Relaxed structures from a DFT study of the D023 Al3Zr(114) / 7.7 O atoms per nm² / D023 Al3Zr(114) junction

They can include metastable forms and reference structures, such as a clean host or a free molecule. Learned potentials proposed many of the starting structures, and made any amorphous part.

The stack (Al120O9Zr40), relaxed in r2SCAN under constraints:
169
Lattice="10.6865 0 0 2.9968 10.9143 0 0 0 35" pbc="T T F"
Zr 3.944 4.786 6.5
Zr 5.442 10.243 6.5
Al 5.217 0.035 6.559
Zr 7.989 0.741 6.619
Al 10.935 1.399 6.559
Al 3.1 2.083 6.564
Al 5.966 2.763 6.559
Al 8.832 3.443 6.555
Al 11.684 4.128 6.559
Al 6.716 5.492 6.559
Zr 9.487 6.198 6.619
Al 12.433 6.856 6.559
Al 4.599 7.54 6.564
Al 7.465 8.22 6.559
Al 10.331 8.901 6.555
Al 13.183 9.585 6.559
Al 9.581 0.303 8.919
Al 1.747 0.987 8.924
Zr 4.693 1.646 8.865
Al 7.465 2.352 8.924
Al 2.496 3.716 8.924
Al 5.348 4.4 8.929
Al 8.214 5.08 8.924
Al 11.08 5.761 8.919
Al 3.245 6.445 8.924
Zr 6.191 7.103 8.865
Al 8.963 7.809 8.924
Al 3.994 9.173 8.924
Al 6.846 9.857 8.929
Al 9.712 10.538 8.924
Zr 10.237 3.058 8.983
Zr 11.735 8.515 8.983
Zr 6.965 3.951 11.228
Zr 8.443 9.414 11.205
Al 3.264 0.58 11.295
Al 6.09 1.261 11.297
Al 9 1.941 11.302
Al 1.17 2.618 11.288
Al 4.005 3.3 11.282
Al 9.736 4.655 11.29
Al 4.756 6.03 11.274
Al 7.591 6.71 11.292
Al 10.473 7.392 11.275
Al 2.687 8.071 11.262
Al 5.501 8.752 11.275
Al 11.231 10.123 11.262
Zr 1.804 5.372 11.375
Zr 3.318 10.841 11.378
Zr 7.721 0.75 13.575
Al 5.49 2.89 13.624
Al 6.224 5.619 13.616
Zr 9.213 6.283 13.594
Al 11.999 6.978 13.632
Al 6.961 8.34 13.623
Al 9.849 8.987 13.575
Al 12.796 9.689 13.602
Al 4.767 0.149 13.68
Al 10.494 1.49 13.746
Al 8.43 3.549 13.653
Al 11.261 4.27 13.675
Al 3.404 4.942 13.654
Al 4.922 10.391 13.669
Zr 2.556 2.245 13.809
Zr 4.062 7.68 13.776
Al 7.11 2.595 15.841
Zr 11.482 8.624 15.842
O 10.809 10.83 15.773
Al 7.748 5.369 15.908
Al 8.462 8.013 15.929
Zr 10.162 3.207 16.014
Al 2.124 3.908 16.134
Zr 4.767 4.686 16.102
Al 3.527 9.344 16.143
Zr 6.226 10.007 16.138
Al 9.056 10.695 16.145
Al 1.336 1.121 16.184
Al 4.12 1.816 16.204
Al 10.685 5.922 16.156
Al 2.823 6.644 16.162
Al 5.721 7.285 16.154
Al 9.33 0.545 16.405
O 5.897 1.566 16.638
O 6.784 4.067 16.788
O 8.501 2.186 16.914
O 9.183 5.054 17.027
O 8.828 7.886 17.781
O 11.369 8.7 18.049
O 9.41 10.458 17.958
O 8.976 0.323 18.248
Al 2.403 8.153 18.511
Al 3.046 0.665 18.594
Al 0.867 2.736 18.643
Al 3.723 3.405 18.589
Al 6.415 4.106 18.648
Zr 1.753 5.382 18.576
Al 4.452 6.121 18.604
Al 5.272 8.843 18.599
Zr 7.176 6.809 18.746
Al 8.052 9.451 18.65
Zr 3.382 10.879 18.695
Al 8.796 2.096 18.768
Al 9.604 4.761 18.817
Zr 5.688 1.403 18.876
Al 10.268 7.431 18.857
Al 10.83 10.112 19.026
Zr 2.519 2.248 20.973
Zr 8.033 3.65 21.034
Zr 4.005 7.722 20.96
Al 4.495 0.204 21.092
Al 10.298 1.599 21.139
Al 5.239 2.98 21.128
Al 11.041 4.307 21.128
Al 3.136 5.023 21.068
Al 5.993 5.695 21.077
Al 8.846 6.378 21.065
Al 11.769 7.048 21.11
Al 6.772 8.397 21.054
Al 4.692 10.457 21.108
Al 7.32 0.926 21.164
Al 12.539 9.758 21.207
Zr 9.546 9.116 21.285
Al 9.641 3.225 23.437
Zr 4.753 4.57 23.375
Al 7.523 5.268 23.441
Zr 6.276 10.01 23.371
Zr 8.801 0.526 23.545
Al 1.068 1.182 23.481
Al 3.894 1.871 23.487
Al 6.78 2.562 23.462
Al 1.81 3.9 23.473
Zr 10.297 5.973 23.511
Al 2.569 6.639 23.47
Al 5.403 7.316 23.469
Al 8.264 7.979 23.489
Al 11.172 8.67 23.496
Al 3.324 9.358 23.486
Al 9.02 10.741 23.501
Al 10.41 0.077 25.825
Al 2.575 0.761 25.829
Zr 5.521 1.42 25.77
Al 8.293 2.126 25.829
Al 3.325 3.49 25.829
Al 6.177 4.174 25.834
Al 9.042 4.854 25.829
Al 11.908 5.534 25.825
Al 4.074 6.219 25.829
Zr 7.02 6.877 25.77
Al 9.792 7.583 25.829
Al 4.823 8.947 25.829
Al 7.675 9.631 25.834
Al 10.541 10.311 25.829
Zr 11.065 2.832 25.889
Zr 12.563 8.289 25.889
Zr 7.769 3.737 28.135
Zr 9.267 9.194 28.135
Al 4.074 0.35 28.194
Al 6.926 1.034 28.199
Al 9.792 1.714 28.194
Al 1.971 2.394 28.189
Al 4.823 3.079 28.194
Al 10.541 4.443 28.194
Al 5.572 5.807 28.194
Al 8.424 6.491 28.199
Al 11.29 7.171 28.194
Al 3.469 7.852 28.189
Al 6.321 8.536 28.194
Al 12.039 9.9 28.194
Zr 2.626 5.149 28.253
Zr 4.125 10.606 28.253

The stack (Al120O9Zr40), relaxed in r2SCAN under constraints:
169
Lattice="10.6865 0 0 2.9968 10.9143 0 0 0 35" pbc="T T F"
Zr 3.944 4.786 6.5
Zr 5.442 10.243 6.5
Al 5.217 0.035 6.559
Zr 7.989 0.741 6.619
Al 10.935 1.399 6.559
Al 3.1 2.083 6.564
Al 5.966 2.763 6.559
Al 8.832 3.443 6.555
Al 11.684 4.128 6.559
Al 6.716 5.492 6.559
Zr 9.487 6.198 6.619
Al 12.433 6.856 6.559
Al 4.599 7.54 6.564
Al 7.465 8.22 6.559
Al 10.331 8.901 6.555
Al 13.183 9.585 6.559
Al 9.581 0.303 8.919
Al 1.747 0.987 8.924
Zr 4.693 1.646 8.865
Al 7.465 2.352 8.924
Al 2.496 3.716 8.924
Al 5.348 4.4 8.929
Al 8.214 5.08 8.924
Al 11.08 5.761 8.919
Al 3.245 6.445 8.924
Zr 6.191 7.103 8.865
Al 8.963 7.809 8.924
Al 3.994 9.173 8.924
Al 6.846 9.857 8.929
Al 9.712 10.538 8.924
Zr 10.237 3.058 8.983
Zr 11.735 8.515 8.983
Zr 8.467 9.411 11.227
Al 3.267 0.57 11.284
Al 6.127 1.241 11.273
Al 8.98 1.921 11.272
Al 1.168 2.608 11.257
Al 3.983 3.302 11.265
Zr 6.949 3.965 11.285
Al 9.729 4.671 11.279
Al 4.73 6.047 11.252
Al 7.631 6.719 11.283
Al 10.496 7.403 11.278
Al 2.668 8.075 11.274
Al 5.509 8.755 11.292
Al 11.248 10.093 11.286
Zr 1.795 5.371 11.38
Zr 3.313 10.828 11.392
Al 6.241 5.717 13.532
Al 4.758 0.144 13.632
Zr 7.749 0.723 13.56
Al 5.468 2.819 13.558
Al 3.43 4.938 13.62
Zr 9.293 6.338 13.576
Al 9.937 9.005 13.65
Al 10.492 1.504 13.652
Zr 2.502 2.214 13.733
Al 8.436 3.54 13.677
Al 11.249 4.262 13.667
Al 11.995 7.006 13.683
Al 7.046 8.379 13.655
Al 12.765 9.692 13.708
Al 4.956 10.366 13.697
Zr 4.041 7.713 13.771
O 5.533 3.034 15.407
O 6.416 5.617 15.38
O 8.079 3.6 15.545
Al 9.332 10.474 15.925
Al 7.039 2.19 16.017
Zr 10.174 3.057 15.955
Al 8.076 5.334 15.994
Al 5.813 7.301 16.024
Al 9.231 0.374 16.078
Al 4.12 1.864 16.054
Al 10.718 5.912 16.1
Al 2.668 6.617 16.065
Zr 11.493 8.611 16.075
Al 1.39 1.063 16.158
Al 2.093 3.796 16.172
Zr 4.64 4.737 16.219
Al 8.578 8.017 16.188
Al 3.597 9.254 16.19
Zr 6.315 9.954 16.221
O 5.64 1.045 16.688
O 5.452 6.243 17.502
O 7.354 2.439 17.807
O 7.849 5.094 17.77
O 9.785 3.272 18.108
O 5.228 3.63 18.064
Zr 1.624 5.519 18.54
Zr 3.112 10.87 18.547
Al 2.896 0.72 18.602
Al 0.816 2.723 18.558
Al 3.511 3.451 18.604
Al 10.098 7.56 18.648
Al 12.884 8.246 18.64
Al 5.141 9.007 18.703
Al 7.968 9.612 18.675
Al 10.846 10.182 18.674
Al 6.829 3.973 18.779
Al 9.413 4.907 18.848
Al 4.203 6.299 18.769
Zr 7.154 6.99 18.759
Zr 5.691 1.377 18.863
Al 8.748 1.939 18.851
Zr 2.409 2.334 20.967
Zr 3.879 7.814 21.003
Al 4.375 0.277 21.094
Al 7.298 0.972 21.119
Al 10.165 1.661 21.128
Al 10.896 4.396 21.114
Al 3.009 5.09 21.078
Al 5.895 5.757 21.054
Al 8.736 6.448 21.085
Al 11.615 7.135 21.063
Al 6.648 8.5 21.1
Zr 9.42 9.196 21.143
Al 12.369 9.845 21.061
Al 4.514 10.565 21.064
Al 5.158 3.006 21.166
Zr 7.93 3.726 21.269
Zr 4.644 4.649 23.382
Al 11.05 8.75 23.442
Zr 6.133 10.098 23.384
Zr 8.69 0.593 23.527
Al 0.958 1.256 23.475
Al 3.779 1.944 23.488
Al 6.658 2.615 23.509
Al 9.56 3.295 23.495
Al 1.7 3.988 23.467
Al 7.398 5.375 23.482
Zr 10.178 6.062 23.517
Al 2.441 6.721 23.467
Al 5.293 7.403 23.478
Al 8.154 8.084 23.464
Al 3.191 9.443 23.466
Al 8.905 10.806 23.466
Al 10.291 0.156 25.829
Al 2.457 0.84 25.834
Zr 5.403 1.498 25.775
Al 8.175 2.204 25.834
Al 3.206 3.569 25.834
Al 6.058 4.253 25.839
Al 8.924 4.933 25.834
Al 11.79 5.613 25.829
Al 3.955 6.297 25.834
Zr 6.901 6.955 25.775
Al 9.673 7.661 25.834
Al 4.704 9.026 25.834
Al 7.556 9.71 25.839
Al 10.422 10.39 25.834
Zr 10.946 2.91 25.893
Zr 12.445 8.367 25.893
Zr 7.65 3.815 28.14
Zr 9.149 9.273 28.14
Al 3.955 0.429 28.199
Al 6.807 1.113 28.204
Al 9.673 1.793 28.199
Al 1.852 2.473 28.194
Al 4.704 3.157 28.199
Al 10.422 4.521 28.199
Al 5.454 5.886 28.199
Al 8.306 6.57 28.204
Al 11.171 7.25 28.199
Al 3.351 7.93 28.194
Al 6.203 8.614 28.199
Al 11.921 9.979 28.199
Zr 2.507 5.227 28.258
Zr 4.006 10.685 28.258

The stack (Al120O9Zr40), relaxed in r2SCAN under constraints:
169
Lattice="10.6865 0 0 2.9968 10.9143 0 0 0 35" pbc="T T F"
Zr 3.944 4.786 6.5
Zr 5.442 10.243 6.5
Al 5.217 0.035 6.559
Zr 7.989 0.741 6.619
Al 10.935 1.399 6.559
Al 3.1 2.083 6.564
Al 5.966 2.763 6.559
Al 8.832 3.443 6.555
Al 11.684 4.128 6.559
Al 6.716 5.492 6.559
Zr 9.487 6.198 6.619
Al 12.433 6.856 6.559
Al 4.599 7.54 6.564
Al 7.465 8.22 6.559
Al 10.331 8.901 6.555
Al 13.183 9.585 6.559
Al 9.581 0.303 8.919
Al 1.747 0.987 8.924
Zr 4.693 1.646 8.865
Al 7.465 2.352 8.924
Al 2.496 3.716 8.924
Al 5.348 4.4 8.929
Al 8.214 5.08 8.924
Al 11.08 5.761 8.919
Al 3.245 6.445 8.924
Zr 6.191 7.103 8.865
Al 8.963 7.809 8.924
Al 3.994 9.173 8.924
Al 6.846 9.857 8.929
Al 9.712 10.538 8.924
Zr 10.237 3.058 8.983
Zr 11.735 8.515 8.983
Zr 6.963 3.959 11.219
Zr 8.468 9.416 11.221
Al 3.258 0.583 11.274
Al 6.077 1.269 11.299
Al 8.992 1.94 11.272
Al 1.169 2.611 11.287
Al 4.002 3.298 11.288
Al 9.738 4.651 11.276
Al 4.753 6.031 11.283
Al 7.572 6.725 11.291
Al 10.49 7.392 11.269
Al 2.676 8.064 11.275
Al 5.503 8.751 11.272
Al 11.239 10.115 11.272
Zr 1.798 5.371 11.398
Zr 3.299 10.829 11.375
Zr 7.748 0.822 13.539
Zr 9.217 6.275 13.524
Al 4.747 0.168 13.63
Al 5.507 2.896 13.639
Al 8.451 3.563 13.633
Al 6.235 5.616 13.628
Al 6.989 8.356 13.624
Al 9.937 9.014 13.642
Al 4.904 10.39 13.604
Al 10.507 1.522 13.677
Al 11.229 4.236 13.727
Al 3.393 4.93 13.674
Al 11.996 6.943 13.7
Al 12.76 9.713 13.684
Zr 2.564 2.229 13.807
Zr 4.055 7.683 13.796
Al 9.34 10.669 15.848
Al 7.172 2.418 15.874
Al 7.863 5.236 15.852
Al 8.601 7.866 15.86
Zr 11.622 8.537 15.972
Zr 6.211 10.054 15.984
Al 9.203 0.37 16.124
Zr 10.031 3.01 16.087
Zr 4.727 4.548 16.105
Al 3.57 9.312 16.122
Al 1.335 1.102 16.157
Al 4.192 1.78 16.198
Al 2.031 3.832 16.184
Al 10.658 5.844 16.154
Al 2.808 6.527 16.154
Al 5.625 7.262 16.234
O 5.965 1.333 16.703
O 6.809 4.006 16.718
O 7.391 6.799 16.753
O 8.266 9.444 16.75
O 9.249 4.886 16.994
O 9.985 7.409 16.973
O 10.773 10.335 16.951
Al 3.004 0.687 18.543
Al 5.194 8.803 18.52
Al 8.219 9.798 18.547
Al 0.879 2.705 18.627
Al 3.744 3.394 18.61
Al 6.489 4.048 18.619
Zr 1.83 5.388 18.634
Al 4.541 6.103 18.611
Al 2.395 8.155 18.638
Zr 3.287 10.839 18.58
Al 8.807 1.988 18.762
Al 9.616 4.664 18.814
Al 10.371 7.275 18.79
Al 11.057 10.306 18.79
Zr 5.727 1.482 18.904
Zr 7.29 6.627 18.922
O 9.762 8.976 19.032
O 6.953 8.718 19.153
Zr 2.55 2.222 20.968
Zr 4.032 7.68 21.01
Al 4.587 0.246 21.134
Al 7.425 0.914 21.098
Al 10.288 1.584 21.078
Zr 8.056 3.684 21.085
Al 11.07 4.289 21.134
Al 3.171 4.994 21.107
Al 8.929 6.378 21.137
Al 6.823 8.407 21.095
Al 12.55 9.753 21.115
Al 4.656 10.442 21.067
Al 5.275 2.993 21.157
Al 6.026 5.692 21.175
Al 11.823 7.039 21.155
Zr 9.654 9.112 21.299
Zr 4.798 4.562 23.411
Zr 6.31 10.011 23.359
Zr 8.845 0.516 23.542
Al 1.099 1.167 23.476
Al 3.938 1.859 23.501
Al 6.824 2.544 23.476
Al 9.687 3.214 23.454
Al 1.85 3.89 23.488
Al 7.571 5.26 23.484
Al 2.61 6.625 23.489
Al 5.429 7.32 23.514
Al 8.319 7.985 23.515
Al 11.233 8.662 23.52
Al 3.355 9.357 23.478
Al 9.069 10.747 23.507
Zr 10.345 5.965 23.557
Al 10.456 0.07 25.843
Al 2.621 0.754 25.848
Zr 5.567 1.412 25.789
Al 8.339 2.118 25.848
Al 3.371 3.482 25.848
Al 9.089 4.847 25.848
Al 11.954 5.527 25.843
Al 4.12 6.211 25.848
Zr 7.066 6.869 25.789
Al 9.838 7.575 25.848
Al 4.869 8.94 25.848
Al 10.587 10.304 25.848
Zr 11.111 2.824 25.907
Al 6.223 4.166 25.853
Zr 12.61 8.281 25.907
Al 7.721 9.624 25.853
Al 4.12 0.342 28.213
Al 6.972 1.026 28.218
Al 9.838 1.707 28.213
Al 2.017 2.387 28.208
Al 4.869 3.071 28.213
Zr 7.815 3.729 28.153
Al 10.587 4.435 28.213
Al 5.618 5.8 28.213
Al 8.47 6.484 28.218
Al 11.336 7.164 28.213
Al 3.516 7.844 28.208
Al 6.368 8.528 28.213
Zr 9.314 9.186 28.153
Al 12.085 9.892 28.213
Zr 2.672 5.141 28.272
Zr 4.171 10.598 28.272

The stack (Al120O9Zr40), relaxed in r2SCAN under constraints:
169
Lattice="10.6865 0 0 2.9968 10.9143 0 0 0 35" pbc="T T F"
Zr 3.944 4.786 6.5
Zr 5.442 10.243 6.5
Al 5.217 0.035 6.559
Zr 7.989 0.741 6.619
Al 10.935 1.399 6.559
Al 3.1 2.083 6.564
Al 5.966 2.763 6.559
Al 8.832 3.443 6.555
Al 11.684 4.128 6.559
Al 6.716 5.492 6.559
Zr 9.487 6.198 6.619
Al 12.433 6.856 6.559
Al 4.599 7.54 6.564
Al 7.465 8.22 6.559
Al 10.331 8.901 6.555
Al 13.183 9.585 6.559
Al 9.581 0.303 8.919
Al 1.747 0.987 8.924
Zr 4.693 1.646 8.865
Al 7.465 2.352 8.924
Al 2.496 3.716 8.924
Al 5.348 4.4 8.929
Al 8.214 5.08 8.924
Al 11.08 5.761 8.919
Al 3.245 6.445 8.924
Zr 6.191 7.103 8.865
Al 8.963 7.809 8.924
Al 3.994 9.173 8.924
Al 6.846 9.857 8.929
Al 9.712 10.538 8.924
Zr 10.237 3.058 8.983
Zr 11.735 8.515 8.983
Zr 8.466 9.413 11.236
Al 3.262 0.574 11.285
Al 6.133 1.24 11.279
Al 8.981 1.919 11.279
Al 1.162 2.611 11.264
Al 3.978 3.304 11.253
Zr 6.952 3.96 11.279
Al 9.731 4.675 11.274
Al 4.727 6.039 11.255
Al 7.629 6.718 11.273
Al 10.497 7.408 11.286
Al 2.662 8.074 11.267
Al 5.504 8.758 11.284
Al 11.241 10.098 11.291
Zr 1.802 5.372 11.384
Zr 3.307 10.828 11.39
Al 5.458 2.827 13.534
Al 6.243 5.693 13.527
Al 4.765 0.125 13.633
Zr 7.744 0.715 13.582
Zr 9.272 6.346 13.563
Al 7.025 8.375 13.634
Al 10.494 1.494 13.661
Zr 2.51 2.229 13.738
Al 8.454 3.545 13.657
Al 11.232 4.271 13.656
Al 3.447 4.923 13.655
Al 11.983 6.993 13.693
Zr 4.022 7.71 13.738
Al 9.88 9.024 13.71
Al 12.749 9.689 13.707
Al 4.941 10.376 13.705
O 5.604 2.906 15.398
O 6.334 5.554 15.386
O 8.095 3.64 15.523
Al 4.265 1.645 15.906
Al 5.821 7.319 15.906
Al 7.157 2.188 15.991
Zr 10.153 3.06 15.962
Al 8.028 5.367 15.99
Al 9.24 0.359 16.073
Al 2.003 3.913 16.063
Al 10.69 5.911 16.069
Al 2.701 6.591 16.07
Al 8.559 8.013 16.121
Zr 11.488 8.595 16.069
Al 9.264 10.562 16.12
Al 1.39 1.083 16.166
Al 3.588 9.258 16.152
Zr 6.333 9.992 16.235
Zr 4.688 4.592 16.359
O 4.223 2.643 17.374
O 5.329 6.467 17.384
O 7.05 2.563 17.762
O 7.745 5.098 17.763
O 9.625 3.211 18.082
Zr 1.547 5.498 18.509
Zr 3.052 10.852 18.522
Al 11.397 2.736 18.577
O 5.076 4.47 18.555
Al 10.049 7.549 18.601
Al 12.874 8.206 18.608
Al 7.922 9.561 18.627
Al 10.783 10.206 18.606
Al 2.774 0.601 18.69
Zr 5.534 1.244 18.719
Zr 7.122 7.014 18.716
Al 5.052 8.95 18.673
Al 8.537 1.923 18.806
Al 3.509 3.471 18.798
Al 9.347 4.885 18.794
Al 4.254 6.151 18.79
Al 6.764 4.005 18.875
Al 7.192 0.951 21.047
Zr 2.331 2.283 20.97
Al 8.695 6.415 21.041
Al 11.547 7.115 21.022
Zr 3.83 7.749 20.975
Al 12.302 9.812 21.026
Al 4.324 0.244 21.07
Al 10.08 1.629 21.079
Al 5.115 2.933 21.11
Al 10.814 4.359 21.073
Al 2.866 5.081 21.111
Al 5.895 5.772 21.11
Al 6.586 8.49 21.068
Zr 9.355 9.164 21.096
Al 4.426 10.512 21.052
Zr 7.889 3.698 21.28
Al 0.887 1.214 23.448
Zr 4.584 4.607 23.353
Al 2.377 6.687 23.448
Al 8.088 8.046 23.431
Al 10.981 8.717 23.412
Al 3.122 9.402 23.442
Zr 6.066 10.066 23.362
Al 8.838 10.771 23.431
Zr 8.619 0.555 23.488
Al 3.734 1.897 23.456
Al 6.587 2.568 23.48
Al 9.508 3.252 23.474
Al 1.634 3.945 23.45
Al 7.345 5.333 23.481
Zr 10.114 6.026 23.492
Al 5.228 7.369 23.461
Zr 5.338 1.463 25.75
Zr 6.836 6.92 25.75
Al 10.227 0.12 25.804
Al 2.392 0.804 25.809
Al 8.11 2.169 25.809
Al 3.141 3.533 25.809
Al 5.993 4.217 25.814
Al 8.859 4.897 25.809
Al 11.725 5.578 25.804
Al 3.89 6.262 25.809
Al 9.608 7.626 25.809
Al 4.64 8.99 25.809
Al 7.492 9.674 25.814
Al 10.357 10.354 25.809
Zr 10.882 2.875 25.868
Zr 12.38 8.332 25.868
Zr 7.586 3.78 28.114
Zr 9.084 9.237 28.114
Al 3.89 0.393 28.174
Al 6.742 1.077 28.178
Al 9.608 1.757 28.174
Al 1.788 2.438 28.169
Al 4.64 3.122 28.174
Al 10.357 4.486 28.174
Zr 2.443 5.192 28.233
Al 5.389 5.85 28.174
Al 8.241 6.534 28.178
Al 11.107 7.214 28.174
Al 3.286 7.895 28.169
Al 6.138 8.579 28.174
Al 11.856 9.943 28.174
Zr 3.941 10.649 28.233

The stack (Al120O9Zr40), relaxed in r2SCAN under constraints:
169
Lattice="10.6865 0 0 2.9968 10.9143 0 0 0 35" pbc="T T F"
Zr 3.944 4.786 6.5
Zr 5.442 10.243 6.5
Al 5.217 0.035 6.559
Zr 7.989 0.741 6.619
Al 10.935 1.399 6.559
Al 3.1 2.083 6.564
Al 5.966 2.763 6.559
Al 8.832 3.443 6.555
Al 11.684 4.128 6.559
Al 6.716 5.492 6.559
Zr 9.487 6.198 6.619
Al 12.433 6.856 6.559
Al 4.599 7.54 6.564
Al 7.465 8.22 6.559
Al 10.331 8.901 6.555
Al 13.183 9.585 6.559
Al 9.581 0.303 8.919
Al 1.747 0.987 8.924
Zr 4.693 1.646 8.865
Al 7.465 2.352 8.924
Al 2.496 3.716 8.924
Al 5.348 4.4 8.929
Al 8.214 5.08 8.924
Al 11.08 5.761 8.919
Al 3.245 6.445 8.924
Zr 6.191 7.103 8.865
Al 8.963 7.809 8.924
Al 3.994 9.173 8.924
Al 6.846 9.857 8.929
Al 9.712 10.538 8.924
Zr 10.237 3.058 8.983
Zr 11.735 8.515 8.983
Zr 6.966 3.953 11.226
Zr 8.444 9.41 11.205
Al 3.267 0.581 11.295
Al 6.095 1.258 11.282
Al 9.003 1.944 11.297
Al 1.167 2.625 11.286
Al 4.001 3.3 11.267
Al 9.736 4.664 11.305
Al 4.761 6.033 11.27
Al 7.599 6.708 11.314
Al 10.465 7.384 11.293
Al 2.689 8.075 11.256
Al 5.506 8.756 11.274
Al 11.231 10.121 11.257
Zr 1.808 5.378 11.363
Zr 3.318 10.842 11.372
Zr 7.72 0.748 13.56
Al 5.472 2.874 13.57
Al 8.473 3.517 13.631
Al 3.408 4.95 13.628
Al 6.224 5.647 13.613
Al 11.993 6.978 13.637
Al 6.951 8.353 13.626
Al 9.84 8.98 13.583
Al 12.798 9.703 13.597
Al 4.761 0.145 13.675
Al 10.5 1.508 13.741
Al 11.282 4.263 13.654
Zr 9.187 6.25 13.697
Al 4.922 10.401 13.658
Zr 2.574 2.244 13.791
Zr 4.06 7.696 13.767
Al 7.13 2.505 15.779
Zr 11.489 8.665 15.831
O 10.803 10.889 15.778
Zr 10.18 3.243 16.014
Al 7.78 5.372 16.017
Al 8.459 8.043 15.953
Al 2.139 3.905 16.106
Zr 4.746 4.711 16.071
Al 10.825 5.926 16.064
Al 5.71 7.309 16.138
Al 3.524 9.374 16.139
Zr 6.216 10.028 16.133
Al 9.049 10.693 16.145
Al 1.34 1.157 16.183
Al 4.111 1.831 16.2
Al 2.817 6.685 16.151
Al 9.334 0.574 16.416
O 5.88 1.561 16.62
O 6.673 3.999 16.576
O 8.51 2.248 16.919
O 8.196 5.221 17.813
O 8.823 7.933 17.792
O 11.361 8.732 18.042
O 9.406 10.495 17.966
O 8.959 0.366 18.25
Al 6.589 4.158 18.503
Zr 1.704 5.403 18.536
Al 2.395 8.18 18.504
Al 3.048 0.711 18.585
Al 0.88 2.753 18.617
Al 3.742 3.45 18.579
Al 4.461 6.143 18.574
Al 5.256 8.9 18.606
Zr 0.377 0.007 18.691
Al 8.041 9.505 18.664
Al 8.798 2.137 18.791
Zr 7.159 6.879 18.793
Zr 5.708 1.463 18.865
Al 9.611 4.807 18.873
Al 10.255 7.474 18.856
Al 10.825 10.141 19.03
Zr 2.516 2.286 20.973
Zr 4.01 7.746 20.95
Al 4.5 0.251 21.093
Al 10.293 1.634 21.149
Al 5.238 3.008 21.132
Zr 8.032 3.66 21.117
Al 3.131 5.054 21.051
Al 5.998 5.701 21.059
Al 8.855 6.397 21.091
Al 11.762 7.081 21.115
Al 6.76 8.449 21.091
Al 4.689 10.491 21.108
Al 7.319 0.953 21.173
Al 11.041 4.342 21.152
Al 12.536 9.788 21.211
Zr 9.544 9.146 21.292
Zr 4.757 4.604 23.372
Zr 6.275 10.047 23.382
Al 1.073 1.215 23.49
Al 3.897 1.907 23.489
Al 6.778 2.59 23.481
Al 9.649 3.254 23.464
Al 1.818 3.934 23.483
Al 7.523 5.303 23.462
Zr 10.302 6.006 23.522
Al 2.57 6.67 23.474
Al 5.396 7.354 23.479
Al 8.266 8.016 23.503
Al 11.176 8.703 23.504
Al 3.324 9.392 23.495
Al 9.021 10.773 23.51
Zr 8.805 0.554 23.555
Al 10.413 0.109 25.835
Al 2.578 0.793 25.84
Zr 5.524 1.451 25.78
Al 8.296 2.157 25.84
Al 3.328 3.522 25.84
Al 6.18 4.206 25.844
Al 9.046 4.886 25.84
Al 11.911 5.566 25.835
Al 4.077 6.25 25.84
Zr 7.023 6.909 25.78
Al 9.795 7.615 25.84
Al 4.826 8.979 25.84
Al 7.678 9.663 25.844
Al 10.544 10.343 25.84
Zr 11.068 2.864 25.899
Zr 12.567 8.321 25.899
Zr 7.772 3.769 28.145
Zr 9.271 9.226 28.145
Al 4.077 0.382 28.204
Al 6.929 1.066 28.209
Al 9.795 1.746 28.204
Al 1.974 2.426 28.2
Al 4.826 3.11 28.204
Al 10.544 4.475 28.204
Al 5.575 5.839 28.204
Al 8.427 6.523 28.209
Al 11.293 7.203 28.204
Al 3.473 7.883 28.2
Al 6.325 8.567 28.204
Al 12.042 9.932 28.204
Zr 2.629 5.181 28.264
Zr 4.128 10.638 28.264
